Relaxed structures from a DFT study of the etch step (*Ge)2(*GeF)SiF + HF(g) → (*Ge)(*GeF)SiF2 + *GeH (HF breaking the Si-Ge back bond) on Si0.5Ge0.5(100)-(2×1), with one F on each dimer atom

They can include metastable forms, forms that only their symmetry keeps from distorting, and reference structures, such as a clean host or a free molecule. Many lattices were held, and may come from another functional. Learned potentials proposed many of the starting structures, and made any amorphous part.

A slab (9 F, 28 Ge, 17 H and 28 Si atoms), relaxed in r2SCAN+rVV10 with the first 32 atoms held:
82
Lattice="11.0667 0 0 0 11.0667 0 0 0 25" pbc="T T F"
H 3.598 0.842 6.015
H 9.121 0.841 6.005
H 4.704 1.916 6.021
H 10.257 1.954 6.036
H 0.807 3.582 6.037
H 6.372 3.599 6.016
H 1.93 4.685 6.029
H 7.483 4.721 6.046
H 9.133 6.326 6.044
H 3.584 6.371 6
H 4.724 7.489 6.036
H 10.237 7.505 6.044
H 0.831 9.102 6.049
H 6.342 9.119 6.042
H 1.928 10.234 6.016
H 7.467 10.225 6.018
Ge 2.767 0 6.959
Ge 8.3 0 6.959
Si 0 2.767 6.959
Ge 5.533 2.767 6.959
Ge 2.767 5.533 6.959
Si 8.3 5.533 6.959
Si 0 8.3 6.959
Si 5.533 8.3 6.959
Si 1.383 1.383 8.343
Ge 6.917 1.383 8.343
Si 4.15 4.15 8.343
Ge 9.683 4.15 8.343
Si 1.383 6.917 8.343
Si 6.917 6.917 8.343
Ge 4.15 9.683 8.343
Ge 9.683 9.683 8.343
Si 2.725 2.806 9.673
Si 0.052 5.516 9.708
Ge 5.541 5.526 9.731
Ge 2.75 8.282 9.744
Si 8.257 8.299 9.685
Si 5.544 11.054 9.723
Ge 0.001 0.044 9.766
Ge 8.327 2.745 9.791
Ge 4.115 1.394 11.01
Ge 9.659 6.902 11
Si 1.373 4.126 11.126
Si 6.934 4.155 11.092
Si 1.398 9.702 11.075
Si 9.715 1.404 11.224
Ge 4.159 6.917 11.212
Ge 6.91 9.668 11.161
Ge 5.524 2.785 12.425
Si 8.285 5.535 12.391
Ge 11.05 8.326 12.392
Si 2.765 11.055 12.39
Si 0.038 2.768 12.562
Ge 2.737 5.483 12.607
Si 5.541 8.301 12.619
Ge 8.34 11.065 12.626
Si 1.428 1.303 13.831
Si 6.961 6.849 13.843
Si 4.125 9.763 13.841
Ge 9.671 4.223 13.874
Ge 1.298 6.945 13.926
Si 9.77 9.646 13.929
Ge 6.843 1.403 13.966
Ge 4.208 4.126 14.011
Ge 2.25 8.88 15.04
Si 5.006 0.435 15.142
Ge 3.259 2.174 15.131
Ge 7.771 3.336 15.13
Ge 8.805 7.775 15.074
Si 0.492 10.618 15.099
Si 6.06 5.115 15.156
Si 10.547 6.037 15.155
F 2.941 5.86 16.215
H 2.925 6.706 16.637
F 0.156 11.024 16.605
F 5.351 11.056 16.634
F 5.788 5.559 16.661
F 10.885 5.649 16.662
F 8.295 8.206 16.692
F 2.725 8.361 16.69
F 2.747 2.484 16.771
F 8.238 2.947 16.77

A slab (9 F, 28 Ge, 17 H and 28 Si atoms), relaxed in r2SCAN+rVV10 with the first 32 atoms held:
82
Lattice="11.0667 0 0 0 11.0667 0 0 0 25" pbc="T T F"
H 3.598 0.842 6.015
H 9.121 0.841 6.005
H 4.704 1.916 6.021
H 10.257 1.954 6.036
H 0.807 3.582 6.037
H 6.372 3.599 6.016
H 1.93 4.685 6.029
H 7.483 4.721 6.046
H 9.133 6.326 6.044
H 3.584 6.371 6
H 4.724 7.489 6.036
H 10.237 7.505 6.044
H 0.831 9.102 6.049
H 6.342 9.119 6.042
H 1.928 10.234 6.016
H 7.467 10.225 6.018
Ge 2.767 0 6.959
Ge 8.3 0 6.959
Si 0 2.767 6.959
Ge 5.533 2.767 6.959
Ge 2.767 5.533 6.959
Si 8.3 5.533 6.959
Si 0 8.3 6.959
Si 5.533 8.3 6.959
Si 1.383 1.383 8.343
Ge 6.917 1.383 8.343
Si 4.15 4.15 8.343
Ge 9.683 4.15 8.343
Si 1.383 6.917 8.343
Si 6.917 6.917 8.343
Ge 4.15 9.683 8.343
Ge 9.683 9.683 8.343
Si 2.713 2.804 9.672
Si 0.048 5.513 9.708
Ge 5.565 5.516 9.721
Ge 2.748 8.285 9.738
Si 8.26 8.288 9.69
Si 5.545 11.048 9.721
Ge 11.06 0.065 9.772
Ge 8.328 2.749 9.798
Ge 4.101 1.384 10.994
Ge 9.65 6.877 11.015
Si 1.356 4.123 11.13
Si 6.953 4.162 11.114
Si 1.393 9.715 11.06
Ge 4.191 6.921 11.169
Ge 6.91 9.656 11.159
Si 9.715 1.432 11.253
Ge 5.521 2.762 12.393
Ge 11.046 8.33 12.359
Si 2.754 11.056 12.389
Ge 2.787 5.474 12.53
Si 8.29 5.536 12.458
Si 0.022 2.81 12.631
Si 5.526 8.296 12.62
Ge 8.343 11.05 12.614
Si 1.414 1.295 13.838
Ge 1.408 7.003 13.791
Si 4.087 9.742 13.84
Ge 6.787 1.337 13.922
Si 6.925 6.849 13.873
Si 9.782 9.631 13.91
Ge 4.199 4.098 13.966
Ge 9.611 4.221 14.014
H 0.426 6.085 14.533
Si 4.978 0.398 15.137
Ge 3.255 2.157 15.112
Ge 7.671 3.227 15.127
Ge 8.692 7.893 15.131
Ge 2.246 8.867 15.094
Si 0.485 10.602 15.1
Si 6.02 5.073 15.159
Si 9.815 5.847 15.836
F 5.629 5.506 16.64
F 7.994 8.605 16.575
F 0.121 11.016 16.596
F 5.345 11.048 16.629
F 2.753 2.543 16.741
F 8.111 2.676 16.728
F 2.714 8.443 16.722
F 0.039 5.919 16.754
F 8.674 5.362 16.85

A slab (9 F, 28 Ge, 17 H and 28 Si atoms), relaxed in r2SCAN+rVV10 with the first 32 atoms held:
82
Lattice="11.0667 0 0 0 11.0667 0 0 0 25" pbc="T T F"
H 3.598 0.842 6.015
H 9.121 0.841 6.006
H 4.704 1.916 6.021
H 10.257 1.954 6.036
H 0.807 3.582 6.037
H 6.372 3.599 6.017
H 1.93 4.685 6.029
H 7.483 4.721 6.046
H 9.133 6.326 6.044
H 3.584 6.371 6
H 4.724 7.488 6.036
H 10.237 7.505 6.044
H 0.831 9.102 6.049
H 6.342 9.119 6.042
H 1.928 10.234 6.017
H 7.467 10.225 6.018
Ge 2.767 0 6.959
Ge 8.3 0 6.959
Si 0 2.767 6.959
Ge 5.533 2.767 6.959
Ge 2.767 5.533 6.959
Si 8.3 5.533 6.959
Si 0 8.3 6.959
Si 5.533 8.3 6.959
Si 1.383 1.383 8.343
Ge 6.917 1.383 8.343
Si 4.15 4.15 8.343
Ge 9.683 4.15 8.343
Si 1.383 6.917 8.343
Si 6.917 6.917 8.343
Ge 4.15 9.683 8.343
Ge 9.683 9.683 8.343
Si 2.728 2.817 9.672
Si 0.054 5.519 9.707
Ge 5.518 5.537 9.739
Si 8.269 8.298 9.69
Si 5.548 11.051 9.721
Ge 0.014 0.012 9.759
Ge 8.321 2.751 9.783
Ge 2.747 8.278 9.754
Ge 4.119 1.401 10.997
Ge 9.685 6.914 11.015
Si 1.368 4.133 11.129
Si 6.925 4.168 11.079
Si 1.397 9.679 11.108
Si 9.707 1.37 11.169
Ge 6.912 9.66 11.158
Ge 4.126 6.914 11.255
Ge 5.529 2.791 12.415
Si 8.291 5.543 12.365
Si 2.784 11.06 12.376
Si 0.042 2.702 12.482
Ge 11.053 8.313 12.471
Ge 8.335 0.016 12.607
Si 5.552 8.297 12.627
Ge 2.676 5.495 12.687
Ge 9.64 4.115 13.729
Si 1.438 1.306 13.804
Si 6.99 6.841 13.845
Si 4.163 9.8 13.819
Si 9.764 9.702 13.936
Ge 6.854 1.425 13.964
Ge 4.218 4.124 14.006
Ge 1.284 6.999 14.102
H 10.595 5.061 14.471
Si 5.029 0.45 15.142
Ge 3.266 2.173 15.114
Ge 7.81 3.336 15.138
Ge 8.687 7.935 15.145
Ge 2.33 8.969 15.086
Si 0.512 10.652 15.105
Si 6.083 5.106 15.153
Si 10.716 6.828 15.909
F 0.15 0.049 16.586
F 5.376 0.02 16.634
F 7.885 8.592 16.562
F 2.741 2.538 16.741
F 5.754 5.542 16.65
F 2.905 8.626 16.702
F 8.302 2.943 16.765
F 10.578 5.502 16.766
F 0.151 7.931 16.948
